Relaxed structures from a DFT study of interstitial H in amorphous In-Ga-Zn oxide (In:Ga:Zn = 3:2:1)

They can include metastable forms and reference structures, such as a clean host or a free molecule. Learned potentials proposed many of the starting structures, and made any amorphous part.

A periodic cell (Ga24HIn36O102Zn12, charge +1), relaxed in r2SCAN:
175
Lattice="13.0706 0 0 0 13.0706 0 0 0 13.0706" pbc="T T T"
In 2.161 12.649 0.04
Ga 10.92 2.048 0.104
O 7.019 12.27 0.181
O 12.114 9.193 0.289
Ga 5.49 11.239 0.39
O 10.417 12.022 0.35
Zn 8.132 2.471 0.607
O 8.783 9.22 0.71
O 10.304 3.649 0.841
In 12.302 11.267 0.826
O 6.253 1.777 0.866
O 0.653 3.129 0.92
O 3.225 1.312 0.977
O 4.526 4.052 1.068
Ga 7.861 5.819 1.062
Zn 0.638 8.244 1.133
Zn 4.583 5.987 1.161
O 3.867 11.731 1.159
In 10.516 8.05 1.281
O 5.917 9.72 1.369
O 6.487 6.882 1.507
O 11.477 1.158 1.611
O 7.726 4.094 1.61
Ga 0.055 5.293 1.594
In 2.629 3.406 1.697
O 9.641 6.073 1.675
O 0.927 12.235 1.675
Ga 7.145 0.075 1.848
In 3.796 9.468 2.057
O 8.535 1.26 2.206
O 12.379 7.065 2.192
O 1.778 5.344 2.275
O 1.679 9.335 2.324
Ga 4.079 0.369 2.364
In 10.056 12.761 2.381
In 6.01 3.347 2.458
O 4.1 7.361 2.515
In 7.79 9.711 2.481
O 8.258 11.678 2.489
Ga 10.231 4.442 2.559
In 12.814 2.277 2.718
O 11.533 11.242 2.839
O 12.125 4.333 2.858
O 5.717 12.721 2.964
O 4.568 2.032 3.23
O 9.893 8.644 3.314
O 1.643 2.869 3.536
Zn 2.599 6.62 3.486
Ga 1.231 12.366 3.468
O 5.074 4.936 3.557
In 5.973 6.865 3.716
O 2.916 0.005 3.782
O 7.302 8.468 3.981
Ga 11.055 9.924 4.019
O 4.288 10.027 3.995
O 0.034 0.642 4.074
Zn 8.813 1.907 4.085
O 9.892 3.52 4.088
Ga 12.162 7.045 4.066
Ga 1.181 9.449 4.115
O 7.82 5.859 4.279
O 12.505 8.84 4.391
O 9.767 0.208 4.531
O 6.987 2.674 4.488
Zn 1.033 4.415 4.557
Ga 8.957 7.306 4.562
O 10.607 6.29 4.691
Zn 2.363 1.588 4.798
Ga 5.427 1.734 4.84
O 1.131 11.122 4.799
In 5.41 11.556 4.78
O 0.401 6.186 4.94
O 2.216 8.118 4.863
Ga 4.397 4.516 5.186
O 2.798 5.42 5.262
In 11.697 12.834 5.317
O 7.346 10.942 5.422
Zn 7.533 4.386 5.523
O 10.749 10.872 5.528
O 3.942 2.719 5.601
O 5.375 7.517 5.726
Zn 3.873 8.864 5.664
O 12.831 3.604 5.814
In 10.907 4.491 5.814
O 5.565 0.278 5.89
In 6.817 9.022 6.142
Ga 1.753 6.775 6.198
O 8.674 8.013 6.229
In 8.994 11.814 6.227
O 5.76 4.786 6.379
O 1.636 1.295 6.611
O 11.293 1.513 6.579
O 4.904 10.312 6.572
O 9.038 3.748 6.749
Ga 13.034 2.122 6.857
O 12.624 12.102 7.02
O 8.55 0.615 7.183
O 3.196 7.627 7.298
Ga 9.702 2.059 7.352
In 1.541 12.136 7.41
In 4.798 6.254 7.535
In 3.493 2.708 7.615
O 0.802 6.697 7.745
O 11.255 8.361 7.743
In 11.988 10.262 7.747
In 6.556 0.624 7.752
O 11.158 5.048 7.964
O 9.743 10.758 7.984
In 9.241 8.62 8.138
O 5.467 2.308 8.163
O 1.146 10.011 8.24
Ga 4.747 11.026 8.239
O 3.433 12.342 8.242
O 3.556 4.679 8.295
Zn 12.061 6.744 8.339
O 7.182 9.147 8.258
O 0.048 2.272 8.717
In 1.906 7.988 8.943
O 6.135 12.048 8.861
H 1.021 2.333 9.015
In 9.258 4.949 8.954
O 9.972 2.611 9.096
O 2.553 2.327 9.377
O 5.538 6.851 9.363
O 1.025 12.664 9.441
O 4.595 9.642 9.501
O 7.35 4.505 9.573
O 8.988 7.05 9.552
Ga 6.139 8.577 9.612
Ga 6.298 3.005 9.655
In 11.868 3.526 9.795
Zn 9.969 11.284 9.836
O 7.248 1.425 9.916
O 11.997 10.392 9.968
O 10.879 13.02 9.986
In 2.933 0.398 10.114
O 12.725 7.45 10.201
In 2.996 4.31 10.289
In 1.008 10.709 10.338
In 9.253 1.095 10.451
O 2.496 6.39 10.519
O 10.529 4.778 10.641
O 0.655 4.128 10.733
In 12.679 0.273 10.839
O 2.283 9.016 10.759
O 8.431 12.151 10.884
In 6.386 12.676 10.893
O 5.2 3.79 10.956
In 6.256 5.734 11.004
O 9.512 9.556 10.996
O 4.689 0.824 11.226
In 11.533 8.815 11.244
Ga 3.879 10.116 11.216
Ga 8.724 7.762 11.279
O 6.89 8.205 11.312
O 2.822 11.632 11.302
In 0.532 6.101 11.477
O 1.464 1.069 11.725
O 12.094 2.192 11.724
O 5.52 10.896 11.667
Ga 3.083 7.498 11.981
O 0.249 11.728 12.133
Ga 0.958 2.827 12.159
O 2.744 3.503 12.234
O 8.054 5.902 12.256
O 4.742 6.562 12.341
O 10.3 7.37 12.28
O 9.295 1.754 12.376
In 4.61 2.408 12.618
In 10.32 5.268 12.569
In 8.821 11 12.613
O 3.913 9.022 12.809
O 12.375 5.463 13.014
O 1.598 7.127 13.002
Zn 5.902 8.216 13.066

A periodic cell (Ga24HIn36O102Zn12, charge +1), relaxed in HSE06:
175
Lattice="13.0706 0 0 0 13.0706 0 0 0 13.0706" pbc="T T T"
Ga 10.883 2.048 0.123
In 2.177 12.627 0.051
O 7.028 12.245 0.237
O 12.101 9.194 0.291
Ga 5.49 11.232 0.397
O 10.411 12.043 0.366
Zn 8.082 2.438 0.596
O 8.79 9.245 0.715
O 10.301 3.678 0.803
In 12.285 11.26 0.826
O 6.216 1.771 0.872
O 0.708 3.082 0.93
O 3.221 1.3 0.973
Ga 7.855 5.805 1.034
O 4.489 4.045 1.08
Zn 0.637 8.251 1.112
Zn 4.578 5.982 1.157
O 3.885 11.736 1.178
In 10.507 8.056 1.279
O 5.911 9.712 1.371
O 6.484 6.864 1.498
O 11.443 1.186 1.63
O 7.682 4.086 1.562
Ga 0.072 5.315 1.587
O 9.629 6.077 1.655
O 0.922 12.209 1.654
In 2.642 3.376 1.77
Ga 7.147 0.039 1.898
In 3.817 9.45 2.084
O 8.522 1.241 2.196
O 1.793 5.337 2.249
O 12.373 7.066 2.172
O 1.712 9.294 2.32
Ga 4.068 0.375 2.368
In 5.99 3.348 2.447
In 10.052 12.759 2.408
Ga 10.254 4.459 2.519
O 4.11 7.354 2.536
In 7.785 9.705 2.468
O 8.255 11.665 2.557
In 12.812 2.276 2.706
O 12.138 4.327 2.818
O 11.511 11.228 2.81
O 5.709 12.781 3.027
O 4.515 2.065 3.226
O 9.894 8.643 3.298
Ga 1.212 12.369 3.446
Zn 2.584 6.615 3.488
O 1.61 2.876 3.573
O 5.082 4.935 3.565
In 5.98 6.86 3.72
O 2.885 0.025 3.764
O 13.061 0.624 4.031
O 9.878 3.547 4.032
Ga 12.154 7.053 4.045
O 7.302 8.466 3.964
Ga 11.048 9.927 4.007
O 4.325 10.043 3.995
Zn 8.814 1.93 4.065
Ga 1.177 9.441 4.097
O 7.804 5.868 4.321
O 6.952 2.662 4.449
O 12.498 8.844 4.358
O 9.779 0.237 4.532
Ga 8.954 7.311 4.548
Zn 0.975 4.418 4.583
O 10.6 6.296 4.645
O 1.121 11.113 4.746
Zn 2.335 1.577 4.824
Ga 5.403 1.718 4.808
In 5.424 11.56 4.807
O 0.437 6.227 4.88
O 2.229 8.142 4.874
Ga 4.375 4.509 5.173
O 2.785 5.413 5.269
In 11.701 12.832 5.325
Zn 7.491 4.356 5.522
O 10.723 10.899 5.486
O 7.338 10.954 5.469
O 3.931 2.71 5.624
O 5.393 7.534 5.734
Zn 3.885 8.88 5.663
O 12.737 3.625 5.801
In 10.81 4.503 5.784
O 5.556 0.293 5.897
In 6.829 9.026 6.139
Ga 1.764 6.791 6.185
O 8.692 8.052 6.2
In 9.005 11.8 6.24
O 5.717 4.788 6.381
O 1.534 1.239 6.578
O 11.3 1.457 6.62
O 4.896 10.329 6.582
O 9.013 3.632 6.675
Ga 13 2.155 6.841
O 12.628 12.032 6.994
O 8.569 0.568 7.226
O 3.2 7.618 7.308
Ga 9.711 2.029 7.365
In 1.508 12.203 7.444
In 4.813 6.28 7.535
In 3.635 2.776 7.648
In 6.577 0.621 7.736
O 0.802 6.71 7.722
O 11.271 8.384 7.735
O 10.995 5.188 7.825
In 12.023 10.25 7.804
O 9.762 10.746 7.989
In 9.262 8.616 8.104
O 5.584 2.349 8.153
O 7.207 9.136 8.243
Ga 4.724 11.04 8.242
O 3.604 4.711 8.34
Zn 12.056 6.743 8.301
O 1.16 10.006 8.276
O 3.396 12.337 8.268
O 0.067 2.381 8.68
In 1.898 7.98 8.934
O 6.103 12.08 8.852
H 1.03 2.399 8.969
In 9.298 5.008 8.997
O 9.997 2.59 9.114
O 2.6 2.324 9.324
O 5.588 6.856 9.351
O 4.631 9.66 9.511
O 1.001 12.672 9.472
O 7.414 4.52 9.594
O 9.017 7.101 9.57
Ga 6.165 8.587 9.605
Ga 6.375 3.015 9.679
Zn 9.947 11.267 9.842
O 7.264 1.416 9.944
In 11.861 3.377 9.948
O 12.031 10.379 9.998
O 10.872 12.995 10.044
In 2.917 0.41 10.124
O 12.713 7.431 10.207
In 3.005 4.304 10.293
In 1.04 10.698 10.339
In 9.248 1.068 10.464
O 2.478 6.368 10.514
O 10.62 4.807 10.621
O 2.313 8.997 10.74
O 0.655 4.081 10.79
In 12.668 0.199 10.906
O 8.401 12.147 10.904
In 6.367 12.678 10.875
O 5.259 3.789 10.962
In 6.265 5.737 10.998
O 9.543 9.586 11.038
O 4.682 0.824 11.219
Ga 3.895 10.114 11.217
Ga 8.73 7.806 11.284
O 6.902 8.238 11.312
In 11.546 8.806 11.251
O 2.823 11.623 11.305
In 0.525 6.077 11.461
O 1.464 1.035 11.736
O 5.515 10.925 11.678
O 12.089 2.125 11.759
Ga 3.075 7.497 11.964
O 0.263 11.684 12.149
Ga 1.019 2.795 12.187
O 2.794 3.457 12.183
O 8.058 5.914 12.236
O 4.736 6.558 12.325
O 10.296 7.381 12.286
O 9.28 1.782 12.361
In 10.334 5.293 12.549
In 4.614 2.398 12.62
In 8.827 11.021 12.629
O 3.921 9.016 12.797
O 12.386 5.45 13.01
O 1.582 7.132 12.969
Zn 5.89 8.205 13.059

A periodic cell (Ga24In36O102Zn12), relaxed in r2SCAN:
174
Lattice="13.0706 0 0 0 13.0706 0 0 0 13.0706" pbc="T T T"
O 7.003 12.29 0.13
Ga 10.971 2.068 0.159
O 12.1 9.245 0.25
O 10.38 12.066 0.333
Ga 5.459 11.273 0.382
Zn 8.181 2.52 0.703
O 8.755 9.21 0.697
In 12.28 11.346 0.733
O 6.275 1.784 0.883
O 0.611 3.102 0.914
O 10.303 3.653 0.912
O 3.221 1.35 1.008
O 4.536 4.041 1.081
Ga 7.854 5.861 1.098
Zn 0.615 8.286 1.101
O 3.829 11.758 1.125
Zn 4.559 5.983 1.152
In 10.508 8.062 1.248
O 5.892 9.746 1.349
O 6.449 6.91 1.482
O 7.696 4.136 1.627
Ga 0.046 5.301 1.565
O 0.932 12.232 1.604
O 11.492 1.153 1.658
In 2.597 3.437 1.652
O 9.648 6.083 1.677
Ga 7.134 0.115 1.805
In 3.786 9.484 2.045
O 12.374 7.074 2.144
O 1.791 5.375 2.173
O 8.516 1.277 2.279
O 1.674 9.352 2.294
Ga 4.093 0.379 2.369
O 8.257 11.687 2.392
In 10.044 12.775 2.384
In 6.011 3.356 2.492
O 4.061 7.37 2.506
In 7.764 9.732 2.467
In 12.82 2.301 2.747
Ga 10.252 4.487 2.65
O 11.539 11.242 2.788
O 12.154 4.362 2.875
O 5.713 12.637 2.881
O 4.664 1.978 3.287
O 9.879 8.643 3.272
Ga 1.257 12.36 3.394
Zn 2.561 6.59 3.474
O 1.654 2.917 3.56
O 5.033 4.946 3.55
In 5.93 6.891 3.68
O 2.918 0.013 3.775
O 7.261 8.486 3.944
O 0.091 0.639 4.038
Ga 12.151 7.007 4.024
Ga 11.07 9.905 3.951
O 4.261 10.069 3.986
O 7.793 5.892 4.135
Ga 1.166 9.442 4.079
Zn 8.839 1.897 4.179
O 9.95 3.483 4.151
O 12.502 8.807 4.338
O 9.796 0.156 4.53
Ga 8.962 7.284 4.504
O 7.035 2.751 4.563
O 10.597 6.227 4.603
Zn 0.977 4.371 4.68
O 1.081 11.127 4.731
Zn 2.34 1.586 4.814
O 2.217 8.136 4.843
In 5.439 11.581 4.758
Ga 5.501 1.783 4.924
O 0.42 6.192 4.897
Ga 4.36 4.519 5.177
In 11.781 12.752 5.248
O 2.769 5.424 5.261
O 7.374 10.911 5.32
O 10.796 10.817 5.485
O 3.95 2.711 5.613
Zn 7.502 4.561 5.558
Zn 3.878 8.897 5.641
O 5.361 7.534 5.699
O 5.748 0.285 5.899
In 10.841 4.453 5.943
O 12.814 3.586 5.967
O 8.694 8.046 6.147
In 6.821 9.018 6.095
Ga 1.754 6.807 6.179
In 9.028 11.731 6.154
O 5.705 4.828 6.367
O 11.411 1.363 6.544
O 4.945 10.341 6.549
O 1.667 1.28 6.652
O 8.945 4.508 6.813
Ga 0.016 2.096 7.029
O 12.639 12.025 7.008
O 3.199 7.677 7.277
O 8.772 0.379 7.353
In 1.563 12.112 7.388
In 4.77 6.279 7.533
In 3.577 2.708 7.638
O 0.822 6.726 7.73
O 11.262 8.291 7.691
In 11.991 10.19 7.723
In 6.76 0.647 7.784
O 9.754 10.659 7.939
Ga 10.39 1.134 8.022
O 5.611 2.331 8.087
O 11.298 4.989 8.098
In 9.24 8.54 8.089
O 7.179 9.105 8.217
Ga 4.8 11.056 8.22
O 3.458 12.33 8.213
O 3.55 4.698 8.287
O 1.125 9.992 8.258
Zn 12.092 6.726 8.363
O 12.759 2.017 8.841
In 9.211 4.921 8.877
In 1.918 8.017 8.933
O 6.17 12.084 8.869
O 9.875 2.564 9.072
O 2.798 2.327 9.437
O 5.513 6.856 9.365
O 1.071 12.633 9.385
O 4.603 9.666 9.479
O 10.78 0.07 9.595
O 9.001 7.042 9.557
Ga 6.132 8.575 9.59
Ga 6.282 3.023 9.661
In 11.863 3.621 9.725
O 7.333 4.509 9.662
Zn 9.877 11.267 9.764
O 11.917 10.426 9.932
O 7.205 1.436 10.007
In 2.963 0.393 10.091
O 12.71 7.475 10.202
In 2.977 4.3 10.287
In 0.944 10.742 10.356
In 12.701 0.49 10.534
O 2.487 6.403 10.502
In 9.2 1.189 10.579
O 0.653 4.144 10.708
O 10.381 4.648 10.675
O 2.263 9.043 10.75
O 8.497 12.198 10.887
In 6.39 12.673 10.918
O 5.164 3.783 10.966
In 6.235 5.74 11.021
O 9.468 9.565 11.012
In 11.492 8.836 11.219
Ga 3.859 10.131 11.195
O 4.669 0.759 11.329
Ga 8.707 7.743 11.281
O 6.871 8.206 11.294
O 2.783 11.634 11.298
In 0.524 6.113 11.463
O 1.49 1.119 11.653
O 12.073 2.176 11.739
O 5.507 10.889 11.661
Ga 3.065 7.511 11.965
O 0.13 11.892 12.007
Ga 0.935 2.842 12.135
O 2.71 3.552 12.285
O 8.041 5.949 12.287
O 4.712 6.561 12.336
O 10.31 7.363 12.265
O 9.319 1.702 12.507
In 4.605 2.417 12.624
In 10.291 5.248 12.577
In 8.805 11.003 12.627
O 3.9 9.027 12.789
O 12.363 5.428 12.982
O 1.565 7.166 12.971
Zn 5.879 8.235 13.044
In 2.147 12.725 13.057

A periodic cell (Ga24In36O102Zn12), relaxed in HSE06:
174
Lattice="13.0706 0 0 0 13.0706 0 0 0 13.0706" pbc="T T T"
Ga 10.957 2.074 0.152
O 12.088 9.244 0.246
O 7.006 12.266 0.162
O 10.358 12.069 0.336
Ga 5.451 11.269 0.381
Zn 8.143 2.488 0.691
O 8.767 9.231 0.712
In 12.258 11.351 0.699
O 6.243 1.773 0.888
O 0.639 3.063 0.91
O 10.296 3.667 0.887
O 3.215 1.351 1.002
O 4.497 4.034 1.094
Ga 7.853 5.848 1.078
Zn 0.608 8.295 1.088
O 3.84 11.777 1.128
Zn 4.567 5.979 1.154
In 10.497 8.059 1.252
O 5.881 9.742 1.347
O 6.455 6.899 1.482
O 7.658 4.126 1.589
Ga 0.041 5.322 1.579
O 0.926 12.206 1.558
O 11.459 1.172 1.656
In 2.584 3.421 1.681
O 9.636 6.074 1.678
Ga 7.13 0.088 1.833
O 12.363 7.073 2.146
In 3.804 9.47 2.067
O 1.786 5.366 2.168
O 8.503 1.261 2.27
O 1.705 9.312 2.292
Ga 4.084 0.386 2.367
In 10.039 12.767 2.39
In 5.991 3.352 2.478
O 4.075 7.365 2.524
In 7.751 9.733 2.452
O 8.247 11.681 2.451
Ga 10.253 4.472 2.623
In 12.817 2.29 2.722
O 11.516 11.217 2.734
O 12.147 4.344 2.854
O 5.704 12.672 2.924
O 4.636 1.999 3.292
O 9.893 8.619 3.271
Ga 1.234 12.364 3.35
Zn 2.552 6.591 3.472
O 1.625 2.913 3.577
O 5.06 4.953 3.554
O 2.88 0.034 3.74
In 5.95 6.9 3.681
O 7.259 8.509 3.939
Ga 11.072 9.905 3.924
O 0.036 0.612 3.977
Ga 12.149 7.017 4.03
O 4.288 10.085 3.985
O 9.924 3.518 4.143
Ga 1.169 9.439 4.063
Zn 8.842 1.907 4.158
O 7.79 5.915 4.17
O 12.504 8.813 4.318
O 9.811 0.172 4.522
Ga 8.975 7.291 4.513
O 7.021 2.748 4.555
O 10.613 6.247 4.649
Zn 0.94 4.365 4.7
O 1.071 11.127 4.669
Zn 2.319 1.573 4.83
In 5.455 11.586 4.775
Ga 5.492 1.78 4.909
O 0.446 6.209 4.865
O 2.223 8.153 4.853
Ga 4.349 4.524 5.156
O 2.764 5.42 5.265
In 11.789 12.744 5.251
O 10.774 10.835 5.433
O 7.365 10.932 5.378
O 3.947 2.712 5.637
Zn 7.485 4.559 5.572
Zn 3.892 8.909 5.634
O 5.384 7.548 5.706
O 5.733 0.3 5.908
In 10.811 4.47 5.947
O 12.764 3.583 5.978
O 8.695 8.069 6.141
In 6.831 9.03 6.1
In 9.048 11.725 6.149
Ga 1.767 6.818 6.173
O 5.665 4.825 6.378
O 1.55 1.181 6.587
O 11.403 1.311 6.571
O 4.941 10.354 6.555
O 8.937 4.522 6.832
Ga 13.058 2.085 7.028
O 12.64 11.945 6.976
O 3.211 7.676 7.281
O 8.772 0.348 7.363
In 1.535 12.156 7.398
In 4.799 6.32 7.533
In 3.784 2.835 7.671
O 0.833 6.755 7.721
O 11.266 8.282 7.689
In 6.774 0.628 7.772
In 12.017 10.158 7.764
O 9.778 10.645 7.932
Ga 10.38 1.112 8.042
O 5.756 2.373 8.098
O 11.291 4.987 8.109
In 9.252 8.539 8.072
O 7.197 9.107 8.214
Ga 4.78 11.064 8.222
O 3.426 12.315 8.228
O 3.603 4.762 8.346
O 1.13 9.985 8.287
Zn 12.105 6.721 8.371
O 12.753 2.022 8.845
In 9.224 4.94 8.89
In 1.934 8.026 8.925
O 6.137 12.113 8.871
O 9.874 2.534 9.095
O 2.854 2.336 9.358
O 5.563 6.87 9.358
O 1.056 12.642 9.39
O 4.622 9.678 9.488
O 10.78 0.051 9.613
O 9.022 7.057 9.552
Ga 6.153 8.596 9.594
Ga 6.362 3.016 9.72
In 11.857 3.614 9.722
O 7.372 4.52 9.702
Zn 9.874 11.243 9.763
O 11.934 10.39 9.948
In 2.953 0.414 10.071
O 7.223 1.416 10.062
O 12.682 7.439 10.231
In 2.964 4.293 10.29
In 0.95 10.751 10.353
In 12.696 0.489 10.542
O 2.48 6.401 10.508
In 9.208 1.152 10.595
O 0.646 4.137 10.713
O 10.391 4.641 10.678
O 2.27 9.044 10.739
O 8.479 12.175 10.89
In 6.374 12.675 10.917
O 5.2 3.773 10.982
In 6.227 5.74 11.017
O 9.486 9.56 11.032
In 11.493 8.816 11.23
Ga 3.854 10.139 11.193
O 4.656 0.769 11.312
Ga 8.707 7.741 11.276
O 6.887 8.242 11.295
O 2.772 11.639 11.295
In 0.534 6.103 11.47
O 1.501 1.116 11.634
O 12.08 2.16 11.749
O 5.492 10.914 11.662
Ga 3.063 7.517 11.959
O 0.107 11.9 11.983
Ga 0.94 2.831 12.133
O 2.719 3.534 12.248
O 8.029 5.968 12.274
O 4.714 6.563 12.331
O 10.298 7.359 12.282
O 9.314 1.719 12.495
In 4.591 2.412 12.623
In 10.312 5.256 12.567
In 8.807 10.998 12.621
O 3.906 9.028 12.775
O 12.377 5.419 12.988
O 1.562 7.173 12.96
Zn 5.875 8.228 13.036
In 2.155 12.731 13.046

A periodic cell (Ga24HIn36O102Zn12, charge +1), relaxed in r2SCAN:
175
Lattice="13.0706 0 0 0 13.0706 0 0 0 13.0706" pbc="T T T"
In 2.167 12.69 0.019
O 6.992 12.317 0.107
Ga 10.957 2.071 0.166
O 12.097 9.222 0.274
O 10.444 12.075 0.32
Ga 5.474 11.268 0.38
Zn 8.178 2.533 0.703
O 8.755 9.214 0.687
In 12.303 11.293 0.812
O 6.272 1.794 0.881
O 0.596 3.102 0.906
O 10.282 3.657 0.892
O 3.233 1.339 1.003
O 4.519 4.043 1.076
Ga 7.842 5.864 1.096
Zn 4.56 5.987 1.145
Zn 0.62 8.26 1.116
O 3.84 11.748 1.127
In 10.499 8.052 1.246
O 5.898 9.748 1.35
O 6.439 6.914 1.479
In 2.585 3.437 1.64
O 7.688 4.142 1.633
Ga 0.022 5.301 1.56
O 0.935 12.249 1.638
O 11.489 1.172 1.668
O 9.636 6.083 1.671
Ga 7.139 0.125 1.791
In 3.783 9.487 2.04
O 12.364 7.067 2.149
O 1.756 5.361 2.211
O 8.516 1.282 2.28
O 1.665 9.362 2.29
O 8.284 11.682 2.31
Ga 4.113 0.378 2.364
In 10.052 12.794 2.379
In 6.001 3.365 2.494
O 4.054 7.373 2.494
In 7.767 9.733 2.464
Ga 10.23 4.483 2.635
In 12.814 2.304 2.77
O 11.534 11.262 2.837
O 12.132 4.357 2.863
O 5.731 12.632 2.872
O 4.667 1.974 3.292
O 9.862 8.649 3.263
Ga 1.275 12.374 3.424
O 1.668 2.901 3.537
O 5.024 4.952 3.547
Zn 2.563 6.606 3.468
In 5.92 6.899 3.675
O 2.954 13.063 3.782
O 7.252 8.49 3.939
Ga 12.143 7.013 4.028
Ga 11.051 9.891 3.961
O 4.248 10.063 3.985
O 0.092 0.646 4.068
O 9.917 3.502 4.146
O 7.779 5.899 4.138
Ga 1.162 9.449 4.079
Zn 8.835 1.899 4.178
O 12.496 8.813 4.33
O 9.799 0.156 4.538
Ga 8.943 7.295 4.5
O 7.038 2.759 4.567
Zn 0.983 4.411 4.582
O 10.582 6.25 4.606
O 1.072 11.131 4.743
Zn 2.418 1.6 4.776
O 2.205 8.135 4.842
In 5.407 11.588 4.755
Ga 5.513 1.789 4.926
O 0.392 6.197 4.925
Ga 4.357 4.531 5.176
In 11.784 12.696 5.226
O 2.758 5.423 5.255
O 7.352 10.917 5.296
O 10.772 10.794 5.498
O 3.965 2.72 5.615
Zn 7.497 4.569 5.555
Zn 3.866 8.896 5.643
O 5.353 7.535 5.698
O 12.755 3.57 5.795
O 5.739 0.289 5.902
In 10.816 4.489 5.919
O 8.688 8.071 6.139
In 6.804 9.027 6.088
In 9.007 11.716 6.14
Ga 1.741 6.802 6.179
O 5.699 4.82 6.375
O 1.696 1.286 6.603
O 11.452 1.309 6.593
O 4.919 10.357 6.552
Ga 0.037 2.111 6.825
O 8.935 4.52 6.823
O 12.635 11.996 7.001
O 8.752 0.364 7.349
O 3.196 7.662 7.276
In 1.541 12.115 7.414
In 4.771 6.275 7.534
In 3.55 2.7 7.635
O 0.824 6.71 7.741
O 11.255 8.291 7.716
In 6.735 0.639 7.786
In 11.987 10.185 7.752
O 9.751 10.671 7.946
Ga 10.364 1.05 8.006
O 5.539 2.284 8.144
O 11.303 4.981 8.098
In 9.229 8.55 8.081
O 7.171 9.116 8.21
Ga 4.777 11.062 8.227
O 3.425 12.34 8.247
O 3.563 4.673 8.311
O 1.139 9.989 8.272
Zn 12.095 6.724 8.372
O 0.03 2.251 8.711
In 9.204 4.97 8.871
In 1.929 7.995 8.937
O 6.157 12.081 8.874
H 0.993 2.318 9.018
O 10.014 2.519 9.062
O 2.567 2.325 9.377
O 5.511 6.858 9.363
O 1 12.665 9.421
O 4.596 9.666 9.477
O 10.822 0.054 9.608
O 8.99 7.059 9.559
Ga 6.128 8.58 9.584
Ga 6.28 3.017 9.668
In 11.841 3.615 9.729
O 7.332 4.501 9.652
Zn 9.842 11.246 9.775
O 7.245 1.444 9.975
O 11.939 10.447 9.958
In 2.929 0.397 10.109
O 12.709 7.479 10.213
In 2.988 4.306 10.302
In 0.982 10.708 10.343
O 2.472 6.385 10.511
In 9.229 1.198 10.584
O 0.611 4.12 10.734
O 10.331 4.609 10.674
In 12.635 0.287 10.757
O 2.283 9.018 10.756
O 8.511 12.215 10.899
In 6.396 12.686 10.913
O 5.152 3.781 10.96
In 6.239 5.744 11.014
O 9.475 9.585 11.021
In 11.498 8.848 11.234
Ga 3.873 10.125 11.199
O 4.67 0.812 11.257
Ga 8.701 7.775 11.284
O 6.865 8.216 11.29
O 2.789 11.63 11.292
In 0.514 6.109 11.472
O 1.452 1.076 11.694
O 12.042 2.118 11.712
O 5.507 10.906 11.655
Ga 3.064 7.506 11.971
Ga 0.921 2.818 12.143
O 0.177 11.777 12.077
O 2.704 3.512 12.26
O 8.03 5.951 12.286
O 4.709 6.556 12.326
O 10.3 7.369 12.254
O 9.307 1.678 12.52
In 4.612 2.415 12.63
In 10.265 5.26 12.563
In 8.823 11.034 12.661
O 3.905 9.026 12.795
O 12.337 5.433 12.977
O 1.571 7.143 12.984
Zn 5.881 8.237 13.043
